Relaxed structures: MnFeB2

Films of MnFeB2 with (010) faces were cut to different thicknesses. Each has the bulk's composition, and bare surfaces. Indices refer to the conventional cell of the ordered crystal (Amm2). The in-plane lattice was held at the bulk's, and all atoms relaxed.

The (010) surface of MnFeB2 (Amm2), 4.3 Å film, spin-polarized, relaxed in r2SCAN:
12
Lattice="7.6568 0 0 0 2.9285 0 0 0 15.896" pbc="T T F"
Mn 3.886 0 6.473
B 7.039 1.464 6.529
B 6.14 0 6.561
Fe 1.546 1.464 6.562
Mn 0.055 0 7.948
B 2.206 0 7.948
B 3.245 1.464 7.948
Fe 5.431 1.464 7.948
B 6.14 0 9.335
Fe 1.546 1.464 9.334
Mn 3.886 0 9.423
B 7.039 1.464 9.367

The (010) surface of MnFeB2 (Amm2), 4.3 Å film, spin-polarized, relaxed in PBEsol:
12
Lattice="7.4622 0 0 0 2.9315 0 0 0 15.896" pbc="T T F"
Mn 3.785 0 6.527
B 5.922 0 6.54
B 6.868 1.466 6.549
Fe 1.548 1.466 6.63
B 2.131 0 7.948
Mn 7.457 0 7.948
B 3.226 1.466 7.948
Fe 5.337 1.466 7.948
Fe 1.548 1.466 9.266
B 6.868 1.466 9.347
Mn 3.785 0 9.369
B 5.922 0 9.356

The (010) surface of MnFeB2 (Amm2), 4.3 Å film, spin-polarized, relaxed in r2SCAN+rVV10:
12
Lattice="7.6404 0 0 0 2.9238 0 0 0 15.896" pbc="T T F"
Mn 3.877 0 6.472
B 7.027 1.462 6.527
B 6.123 0 6.559
Fe 1.543 1.462 6.563
Mn 0.055 0 7.948
B 2.201 0 7.948
B 3.242 1.462 7.948
Fe 5.419 1.462 7.948
B 6.123 0 9.337
Fe 1.543 1.462 9.333
Mn 3.877 0 9.424
B 7.027 1.462 9.369

The (010) surface of MnFeB2 (Amm2), 5.8 Å film, spin-polarized, relaxed in r2SCAN:
16
Lattice="7.6568 0 0 0 2.9285 0 0 0 17.3439" pbc="T T F"
Mn 3.95 0 6.442
B 6.12 0 6.525
B 7.022 1.464 6.529
Fe 1.503 1.464 6.594
B 2.229 0 7.919
B 3.25 1.464 7.89
Mn 0.032 0 7.968
Fe 5.449 1.464 7.952
Mn 3.86 0 9.376
B 6.057 0 9.425
Fe 1.62 1.464 9.392
B 7.079 1.464 9.454
B 2.292 0 10.819
B 3.193 1.464 10.815
Fe 5.331 1.464 10.75
Mn 0.121 0 10.902

The (010) surface of MnFeB2 (Amm2), 5.8 Å film, spin-polarized, relaxed in PBEsol:
16
Lattice="7.4622 0 0 0 2.9315 0 0 0 17.3439" pbc="T T F"
Mn 3.814 0 6.506
B 5.929 0 6.545
B 6.864 1.466 6.557
Fe 1.526 1.466 6.665
B 2.147 0 7.9
Mn 7.442 0 7.939
B 3.204 1.466 7.91
Fe 5.339 1.466 7.971
Mn 3.711 0 9.405
B 5.878 0 9.444
Fe 1.608 1.466 9.373
B 6.935 1.466 9.434
Fe 5.257 1.466 10.679
Mn 0.083 0 10.838
B 2.198 0 10.799
B 3.133 1.466 10.787

The (010) surface of MnFeB2 (Amm2), 5.8 Å film, spin-polarized, relaxed in r2SCAN+rVV10:
16
Lattice="7.6404 0 0 0 2.9238 0 0 0 17.3439" pbc="T T F"
Mn 3.938 0 6.441
B 6.104 0 6.524
B 7.009 1.462 6.528
Fe 1.503 1.462 6.594
B 2.222 0 7.921
B 3.246 1.462 7.892
Mn 0.032 0 7.968
Fe 5.436 1.462 7.954
Mn 3.852 0 9.376
B 6.043 0 9.423
Fe 1.616 1.462 9.39
B 7.066 1.462 9.452
Fe 5.323 1.462 10.75
B 2.284 0 10.82
B 3.189 1.462 10.816
Mn 0.118 0 10.903

The (010) surface of MnFeB2 (Amm2), 7.2 Å film, spin-polarized, relaxed in r2SCAN:
20
Lattice="7.6568 0 0 0 2.9285 0 0 0 18.7919" pbc="T T F"
Mn 3.948 0 6.445
B 6.126 0 6.505
B 7.018 1.464 6.5
Fe 1.506 1.464 6.568
Mn 0.045 0 7.925
B 2.232 0 7.912
B 3.243 1.464 7.884
Fe 5.437 1.464 7.955
Mn 3.848 0 9.396
B 6.056 0 9.396
Fe 1.622 1.464 9.396
B 7.076 1.464 9.396
Fe 5.437 1.464 10.837
Mn 0.045 0 10.866
B 2.232 0 10.88
B 3.243 1.464 10.908
Fe 1.506 1.464 12.224
Mn 3.948 0 12.347
B 6.126 0 12.287
B 7.018 1.464 12.292

The (010) surface of MnFeB2 (Amm2), 7.2 Å film, spin-polarized, relaxed in PBEsol:
20
Lattice="7.4622 0 0 0 2.9315 0 0 0 18.7919" pbc="T T F"
Mn 3.798 0 6.503
B 5.928 0 6.538
B 6.857 1.466 6.561
Fe 1.549 1.466 6.671
B 2.14 0 7.915
Mn 7.451 0 7.922
B 3.208 1.466 7.926
Fe 5.327 1.466 7.992
Mn 3.716 0 9.396
B 5.888 0 9.396
Fe 1.618 1.466 9.396
B 6.928 1.466 9.396
Fe 5.327 1.466 10.8
B 2.14 0 10.877
Mn 7.451 0 10.87
B 3.208 1.466 10.866
Fe 1.549 1.466 12.121
B 6.857 1.466 12.23
Mn 3.798 0 12.289
B 5.928 0 12.254

The (010) surface of MnFeB2 (Amm2), 7.2 Å film, spin-polarized, relaxed in r2SCAN+rVV10:
20
Lattice="7.6404 0 0 0 2.9238 0 0 0 18.7919" pbc="T T F"
Mn 3.937 0 6.446
B 6.107 0 6.507
B 7.006 1.462 6.501
Fe 1.506 1.462 6.572
Mn 0.044 0 7.927
B 2.225 0 7.914
B 3.24 1.462 7.887
Fe 5.425 1.462 7.959
Mn 3.84 0 9.396
B 6.041 0 9.396
Fe 1.619 1.462 9.396
B 7.063 1.462 9.396
Fe 5.425 1.462 10.832
Mn 0.044 0 10.865
B 2.225 0 10.878
B 3.24 1.462 10.905
Fe 1.506 1.462 12.22
Mn 3.937 0 12.346
B 6.107 0 12.285
B 7.006 1.462 12.291

The (010) surface of MnFeB2 (Amm2), 8.7 Å film, spin-polarized, relaxed in r2SCAN:
24
Lattice="7.6568 0 0 0 2.9285 0 0 0 20.2399" pbc="T T F"
Mn 3.952 0 6.431
B 6.125 0 6.5
B 7.02 1.464 6.505
Fe 1.509 1.464 6.579
Mn 0.041 0 7.927
B 2.227 0 7.894
B 3.242 1.464 7.87
Fe 5.442 1.464 7.953
Mn 3.859 0 9.363
B 6.053 0 9.392
Fe 1.616 1.464 9.403
B 7.073 1.464 9.393
B 2.225 0 10.848
B 3.245 1.464 10.847
Fe 5.444 1.464 10.837
Mn 0.031 0 10.877
Mn 3.869 0 12.313
B 6.055 0 12.346
Fe 1.613 1.464 12.286
B 7.07 1.464 12.37
B 2.297 0 13.739
B 3.191 1.464 13.735
Fe 5.338 1.464 13.661
Mn 0.124 0 13.809

The (010) surface of MnFeB2 (Amm2), 8.7 Å film, spin-polarized, relaxed in PBEsol:
24
Lattice="7.4622 0 0 0 2.9315 0 0 0 20.2399" pbc="T T F"
Mn 3.796 0 6.492
B 5.926 0 6.527
B 6.853 1.466 6.554
Fe 1.546 1.466 6.685
B 2.149 0 7.915
Mn 7.446 0 7.912
B 3.212 1.466 7.928
Fe 5.329 1.466 7.991
Mn 3.726 0 9.39
B 5.884 0 9.398
Fe 1.605 1.466 9.41
B 6.925 1.466 9.4
B 2.153 0 10.842
B 3.194 1.466 10.84
Fe 5.336 1.466 10.83
Mn 7.458 0 10.85
Fe 1.598 1.466 12.248
Mn 3.715 0 12.328
B 5.88 0 12.325
B 6.943 1.466 12.312
Fe 5.277 1.466 13.555
Mn 0.065 0 13.748
B 2.195 0 13.712
B 3.122 1.466 13.686

The (010) surface of MnFeB2 (Amm2), 8.7 Å film, spin-polarized, relaxed in r2SCAN+rVV10:
24
Lattice="7.6404 0 0 0 2.9238 0 0 0 20.2399" pbc="T T F"
Mn 3.941 0 6.433
B 6.109 0 6.504
B 7.008 1.462 6.508
Fe 1.509 1.462 6.584
Mn 0.04 0 7.931
B 2.22 0 7.898
B 3.238 1.462 7.875
Fe 5.43 1.462 7.96
Mn 3.85 0 9.365
B 6.038 0 9.394
Fe 1.613 1.462 9.403
B 7.06 1.462 9.395
B 2.218 0 10.846
B 3.24 1.462 10.845
Fe 5.433 1.462 10.837
Mn 0.03 0 10.875
Mn 3.86 0 12.309
B 6.04 0 12.342
Fe 1.609 1.462 12.28
B 7.058 1.462 12.365
B 2.289 0 13.736
B 3.188 1.462 13.732
Fe 5.329 1.462 13.656
Mn 0.121 0 13.806
